Relaxed structures: amorphous SiO2/HfO2 with an oxide layer of 75% Yb and 25% Nb

Each slab has the added oxide between SiO2 below and HfO2 above. Learned potentials melted, quenched and relaxed it. DFT then relaxed only its middle, for up to 12 steps.

A slab (Hf24Nb2O110Si24Yb6), relaxed in r2SCAN:
166
Lattice="10.5 0 0 0 10.5 0 0 0 29" pbc="T T F"
O 8.124 0.929 5.201
O 7.974 6.078 5.345
O 9.106 3.44 5.401
O 7.489 8.835 5.418
O 5.513 0.102 5.514
O 0.269 1.223 5.473
Si 9.298 1.867 5.839
Si 7.098 10.354 5.863
O 2.879 0.58 6.013
O 4.642 2.486 6.106
Si 8.251 4.642 6.123
O 5.643 7.14 6.138
Si 7.268 7.373 6.098
O 6.774 4.021 6.323
O 1.047 9.253 6.277
Si 1.318 0.357 6.393
Si 4.408 0.924 6.397
O 4.247 4.987 6.36
O 2.831 7.26 6.457
Si 5.257 3.793 6.792
Si 4.265 6.544 6.78
Si 1.547 7.996 7.184
O 7.22 0.104 7.474
O 9.171 1.807 7.459
O 9.016 5.047 7.513
O 0.276 7.023 7.466
O 8.074 7.434 7.532
O 1.049 0.831 7.93
O 4.71 0.629 7.987
Si 9.333 6.546 8.086
O 5.75 8.758 8.291
O 5.366 3.629 8.405
O 4.401 6.579 8.402
Si 6.03 10.327 8.528
Si 10.263 1.562 8.611
O 2.059 8.61 8.591
O 2.837 3.448 8.964
O 0.212 3.035 9.086
Si 4.978 7.742 9.332
Si 4.333 3.556 9.653
O 9.341 6.489 9.699
O 9.878 0.709 9.911
Si 1.526 3.444 9.89
Si 2.444 9.174 10.044
O 6.574 10.437 10.057
O 3.006 0.162 10.198
O 6.162 7.165 10.246
O 3.795 8.271 10.351
O 4.499 2.218 10.56
O 1.279 4.878 10.572
O 4.424 4.786 10.735
O 1.024 9.216 10.894
O 1.883 2.363 11.045
Si 9.135 5.748 11.12
Si 3.228 1.406 11.207
O 8.948 4.192 11.193
Si 10.313 10.293 11.184
O 8.914 9.4 11.338
Si 7.393 10.19 11.47
Si 6.451 7.283 11.811
O 7.958 6.604 11.948
O 7.623 1.116 12.144
O 10.412 6.253 12.147
Si 1.229 5.203 12.172
O 6.646 8.866 12.236
Si 4.235 5.223 12.312
O 0.032 0.72 12.496
O 2.702 5.818 12.521
Yb 9.126 2.655 12.611
O 5.342 6.416 12.616
O 3.318 1.147 12.764
O 0.854 3.944 13.091
Yb 9.295 7.926 13.247
O 4.38 3.956 13.312
O 7.886 3.612 13.946
O 0.692 8.768 13.927
Yb 2.609 2.76 14.015
O 8.803 9.923 13.961
Yb 5.998 2.708 14.517
Nb 0.037 10.33 14.604
O 8.216 7.26 14.839
O 0.587 1.835 14.974
O 6.353 0.666 15.112
O 4.056 1.848 15.269
Yb 7.997 5.16 15.535
Yb 7.643 9.404 15.72
Nb 4.529 0.118 15.981
O 2.039 3.705 16.029
Si 0.555 3.04 16.128
O 9.774 4.041 16.084
O 6.225 4.106 16.072
O 2.817 9.803 16.207
O 9.798 9.794 16.246
O 5.678 9.018 16.288
O 0.421 2.509 17.658
O 4.746 0.418 17.84
O 7.948 5.388 17.782
O 7.826 8.114 17.84
O 7.773 0.042 17.907
O 4.329 2.951 17.949
O 4.256 5.466 17.932
O 0.754 7.987 17.893
O 7.796 2.862 17.992
Hf 6.044 4.013 18.146
Hf 2.699 4.176 18.126
O 0.807 5.106 18.126
Hf 2.378 9.178 18.233
O 0.793 10.483 18.176
Hf 9.484 3.995 18.328
O 4.242 8.335 18.255
Hf 9.592 9.261 18.33
Hf 6.08 9.204 18.395
Hf 7.771 1.421 19.447
Hf 7.822 6.656 19.43
Hf 0.775 1.431 19.496
Hf 4.289 1.555 19.493
O 2.435 2.605 19.47
Hf 0.778 6.615 19.469
Hf 4.264 6.732 19.507
O 6.046 2.554 19.697
O 2.436 7.756 19.746
O 9.541 7.773 19.722
O 2.706 0.051 19.83
O 9.574 2.549 19.765
O 6.129 5.261 19.819
O 6.127 7.747 19.766
O 9.482 0.025 19.928
O 2.63 5.269 19.917
O 9.469 5.27 19.929
O 6.059 0.036 19.95
O 0.813 1.167 21.571
O 4.313 1.174 21.567
O 7.813 1.174 21.569
O 0.817 6.417 21.575
O 4.314 6.425 21.572
O 7.813 6.427 21.575
O 0.815 3.891 21.765
O 4.314 3.899 21.768
O 7.817 3.9 21.763
O 0.814 9.141 21.756
O 4.315 9.148 21.77
O 7.813 9.148 21.768
Hf 2.563 10.261 22.049
Hf 2.564 5.013 22.057
Hf 6.065 5.017 22.053
Hf 9.568 5.015 22.056
Hf 6.063 10.265 22.055
Hf 9.565 10.264 22.05
Hf 0.813 2.424 23.156
Hf 4.313 2.426 23.153
Hf 7.814 2.43 23.152
Hf 0.814 7.678 23.154
Hf 4.313 7.676 23.159
Hf 7.813 7.68 23.159
O 2.562 1.131 23.521
O 6.061 1.136 23.524
O 9.563 1.134 23.523
O 2.567 6.384 23.529
O 6.062 6.386 23.527
O 9.564 6.386 23.527
O 2.562 3.573 23.585
O 6.066 3.577 23.577
O 9.564 3.576 23.582
O 2.559 8.826 23.58
O 6.064 8.828 23.587
O 9.568 8.828 23.579

A slab (Hf24Nb2O110Si24Yb6), relaxed in r2SCAN:
166
Lattice="10.5 0 0 0 10.5 0 0 0 29" pbc="T T F"
O 4.651 5.591 5.224
O 7.371 4.934 5.252
O 6.246 7.569 5.439
O 1.428 1.684 5.5
O 9.384 2.866 5.494
O 2.756 3.813 5.46
Si 6.162 5.963 5.742
O 9.777 0.232 5.764
O 4.251 1.66 5.926
Si 3.29 5.213 6.043
Si 10.389 1.69 6.068
Si 2.782 2.344 6.148
O 6.855 2.518 6.104
Si 8.045 3.649 6.081
O 2.093 6.323 6.055
O 6.211 10.37 6.065
O 8.3 8.687 6.212
O 0.492 8.458 6.402
Si 6.706 8.83 6.385
Si 5.757 1.38 6.54
Si 9.676 9.382 6.648
Si 1.117 7.121 7.094
O 6.214 5.723 7.347
O 8.59 4.231 7.521
O 3.717 4.89 7.573
O 10.267 6.33 7.58
O 10.495 1.789 7.7
O 2.528 2.356 7.767
O 6.161 8.542 7.882
O 5.701 1.542 8.152
O 9.468 9.701 8.218
Si 9.78 4.975 8.346
O 0.676 4.146 8.384
Si 5.046 5.304 8.379
O 2.06 7.514 8.365
Si 1.121 2.605 8.541
O 5.729 4.054 9.141
O 4.351 9.818 9.173
O 1.529 10.219 9.185
Si 6.179 2.499 9.358
O 4.222 6.312 9.417
Si 5.79 8.999 9.375
Si 10.413 10.021 9.49
O 7.758 2.269 9.563
Si 2.801 7.056 9.772
O 9.31 5.154 9.878
Si 2.947 9.93 9.97
O 6.887 10.046 9.998
O 1.229 2.295 10.111
O 9.778 0.766 10.267
O 5.926 7.786 10.401
O 10.303 8.75 10.485
O 2.896 8.454 10.64
Si 8.606 1.709 10.838
O 5.519 2.188 10.806
O 1.942 6.18 10.822
O 3.053 0.644 11.108
O 3.266 3.398 11.079
Si 2.25 2.148 11.34
Si 9.303 4.63 11.444
O 9.106 3.029 11.582
Si 7.118 9.885 11.613
Si 4.753 3.308 11.726
O 7.852 0.794 11.954
Yb 6.484 6.621 12.025
O 8.124 8.564 11.997
Si 9.789 8.573 11.998
O 5.496 4.687 12.083
O 0.276 4.774 12.128
O 8.189 5.493 12.177
Si 1.18 6.097 12.26
O 5.772 9.681 12.436
O 0.104 7.304 12.552
O 1.841 2.026 12.881
O 10.151 9.816 12.971
Yb 4.248 0.386 13.191
O 4.595 2.588 13.164
O 2.156 6.018 13.555
O 2.633 9.669 13.754
O 5.887 6.467 14.118
Yb 5.819 4.166 14.358
Nb 0.943 10.036 14.386
O 6.58 1.859 14.778
Yb 2.133 2.695 14.939
O 5.383 9.717 15.113
O 0.785 1.141 15.275
O 3.774 1.324 15.263
O 3.862 4.409 15.508
Hf 2.488 5.828 15.495
Hf 5.403 7.789 15.465
O 7.336 4.25 15.723
O 1.043 4.446 15.76
O 0.625 8.856 15.803
Nb 5.496 1.064 15.957
O 3.581 7.503 16.04
O 5.417 2.504 17.32
O 6.165 7.791 17.265
O 2.308 2.875 17.498
O 9.431 2.898 17.521
O 2.273 0.172 17.624
O 9.279 0.195 17.625
Hf 7.715 4.1 17.569
O 9.313 5.392 17.612
O 2.479 5.467 17.608
Hf 0.502 9.565 17.733
O 5.83 10.481 17.684
Hf 0.525 4.082 17.778
O 5.77 5.092 17.757
Hf 4.049 3.978 17.923
Yb 3.827 9.233 17.953
Yb 7.696 9.242 18.107
O 9.639 8.162 18.213
O 1.869 8.213 18.403
O 7.435 2.541 19.006
Hf 9.285 1.537 19.109
Hf 5.889 6.553 19.149
Hf 5.771 1.385 19.212
Hf 2.274 1.482 19.153
Hf 9.184 6.546 19.234
O 0.58 2.669 19.347
Hf 2.483 6.592 19.271
O 4.233 7.671 19.264
O 4.053 2.581 19.408
O 0.597 5.515 19.535
O 7.484 7.708 19.511
O 4.034 0.05 19.65
O 0.54 0.097 19.609
O 7.597 5.216 19.603
O 7.545 0.124 19.704
O 4.04 5.196 19.656
O 2.31 1.2 21.3
O 5.805 1.198 21.294
O 9.313 1.201 21.292
O 2.311 6.448 21.296
O 5.808 6.449 21.296
O 9.311 6.452 21.294
O 2.308 3.926 21.49
O 5.806 3.928 21.485
O 9.307 3.929 21.487
O 2.311 9.175 21.488
O 5.807 9.177 21.492
O 9.31 9.181 21.488
Hf 0.557 5.046 21.779
Hf 4.057 5.047 21.781
Hf 7.557 5.046 21.779
Hf 0.561 10.297 21.781
Hf 4.058 10.296 21.785
Hf 7.558 10.295 21.779
Hf 2.308 2.462 22.881
Hf 5.806 2.461 22.875
Hf 9.308 2.46 22.874
Hf 2.308 7.711 22.879
Hf 5.808 7.71 22.88
Hf 9.309 7.713 22.876
O 7.559 1.171 23.245
O 0.559 6.423 23.248
O 7.56 6.422 23.248
O 0.558 1.172 23.251
O 4.059 1.173 23.254
O 0.556 3.613 23.305
O 4.058 3.614 23.307
O 7.555 3.611 23.301
O 4.058 6.421 23.251
O 0.559 8.864 23.306
O 4.057 8.863 23.312
O 7.559 8.862 23.305

A slab (Hf24Nb2O110Si24Yb6), relaxed in r2SCAN:
166
Lattice="10.5 0 0 0 10.5 0 0 0 29" pbc="T T F"
O 0.847 8.879 5.004
O 0.932 1.259 5.219
O 0.265 6.257 5.331
O 2.784 7.264 5.346
Si 1.23 7.497 5.774
O 1.045 3.868 5.924
Si 0.783 10.255 5.855
O 8.918 4.305 5.993
O 5.348 8.243 5.956
O 4.71 5.647 6.084
Si 10.377 4.962 6.237
Si 4.135 7.156 6.203
Si 1.398 2.364 6.348
O 9.794 10.191 6.451
O 8.168 1.87 6.574
O 2.973 2.084 6.65
O 4.761 0.127 6.74
O 6.418 3.913 6.771
Si 7.937 3.423 6.948
O 2.071 10.156 6.873
Si 5.804 9.42 7.024
O 7.31 9.97 6.956
Si 8.584 0.428 7.198
Si 3.33 0.616 7.279
Si 5.347 4.935 7.399
O 1.03 7.616 7.403
O 0.608 2.029 7.729
O 10.328 5.417 7.8
O 3.703 7.353 7.762
O 4.253 4.157 8.309
O 5.888 6.121 8.421
O 8.192 3.64 8.521
O 5.713 8.797 8.528
Si 0.256 6.779 8.568
O 9.165 0.664 8.72
Si 4.938 7.411 8.818
O 3.46 0.611 8.887
Si 10.481 1.488 9.115
O 9.708 7.821 9.328
Si 3.723 3.908 9.836
O 1.257 6.365 9.773
O 1.089 0.642 9.859
Si 8.931 3.831 9.932
O 2.132 4.012 9.984
O 9.942 2.568 10.17
Si 4.198 0.793 10.3
O 4.332 7.357 10.309
O 4.173 2.464 10.474
O 9.909 4.987 10.487
O 5.709 0.601 10.736
Si 9.899 8.456 10.825
O 4.583 4.849 10.877
Si 1.206 5.086 10.892
O 7.743 3.661 11.02
O 0.925 8.958 11.131
O 8.855 9.672 11.147
Si 1.582 10.42 11.196
O 3.19 10.491 11.3
Si 4.001 6.274 11.498
Yb 6.158 2.476 11.707
O 2.452 5.912 11.861
O 9.691 7.348 11.979
O 0.782 4.095 12.255
O 7.964 1.467 12.423
O 1.055 0.761 12.474
Si 8.181 10.357 12.479
Yb 9.145 3.548 12.743
O 4.865 6.795 12.776
O 8.002 5.511 12.909
O 6.959 9.47 13.026
Si 9.164 6.573 13.245
O 5.66 3.348 13.6
O 9.397 10.237 13.638
Si 0.268 0.644 13.859
Hf 5.483 8.399 13.858
O 10.332 5.688 14.046
O 10.489 2.213 14.288
Yb 1.431 3.952 14.261
O 3.993 9.447 14.389
O 8.664 7.458 14.521
Yb 6.542 5.264 14.581
O 3.251 3.109 14.701
O 8.395 3.862 14.823
Si 4.836 2.884 14.983
O 0.945 10.183 14.957
O 5.782 7.154 15.301
O 5.333 1.437 15.521
Yb 9.17 9.307 15.729
O 8.579 0.898 15.882
Hf 2.759 9.918 15.885
O 5.38 4.099 15.99
Nb 9.538 5.999 15.965
Nb 8.963 2.641 16.236
O 0.245 4.358 16.188
O 7.083 9.371 16.229
O 10.455 7.612 16.299
O 7.731 5.872 16.48
O 2.241 0.937 16.935
O 2.327 8.427 16.96
Hf 6.364 0.611 17.148
O 7.426 2.821 17.252
Yb 6.229 7.758 17.416
O 10.222 2.444 17.739
O 4.912 9.685 17.708
O 10.36 9.628 17.924
Hf 5.892 4.15 18.036
O 4.977 6.012 17.952
O 9.984 5.969 17.985
O 5.096 2.271 18.111
Hf 0.994 7.636 18.238
Hf 0.699 4.226 18.363
O 2.049 5.75 18.428
Hf 0.962 0.953 18.466
O 7.61 0.153 18.635
O 7.9 7.798 18.875
O 1.988 2.86 18.952
O 7.352 4.862 19.145
O 2.573 0.458 19.538
Hf 3.757 6.209 19.51
O 2.559 7.969 19.504
Hf 8.972 9.574 19.512
Hf 3.795 2.215 19.606
Hf 8.759 6.073 19.635
Hf 3.969 9.495 19.563
O 4.592 4.226 19.817
O 10.233 4.51 20.015
O 5.048 7.763 19.989
O 10.261 7.768 19.964
O 10.263 0.575 20.054
O 5.015 0.659 20.122
O 3.781 2.507 21.666
O 9.028 2.506 21.663
O 3.776 5.999 21.668
O 9.025 5.999 21.67
O 3.779 9.498 21.669
O 9.028 9.496 21.668
O 1.054 2.502 21.863
O 6.305 2.501 21.858
O 1.051 6.001 21.871
O 6.303 6 21.865
O 1.054 9.498 21.866
O 6.304 9.499 21.863
Hf 10.442 0.75 22.15
Hf 5.192 0.751 22.152
Hf 5.188 4.25 22.151
Hf 10.438 4.25 22.155
Hf 5.189 7.748 22.152
Hf 10.439 7.75 22.158
Hf 7.776 2.501 23.247
Hf 2.526 2.501 23.25
Hf 2.525 5.999 23.255
Hf 7.774 5.999 23.253
Hf 2.525 9.499 23.253
Hf 7.774 9.498 23.251
O 3.819 0.752 23.622
O 9.067 0.753 23.617
O 3.817 4.25 23.625
O 9.067 4.249 23.627
O 3.816 7.749 23.623
O 9.066 7.75 23.628
O 1.379 0.751 23.676
O 6.628 0.752 23.676
O 1.376 4.248 23.682
O 6.626 4.249 23.676
O 1.376 7.752 23.686
O 6.626 7.751 23.679
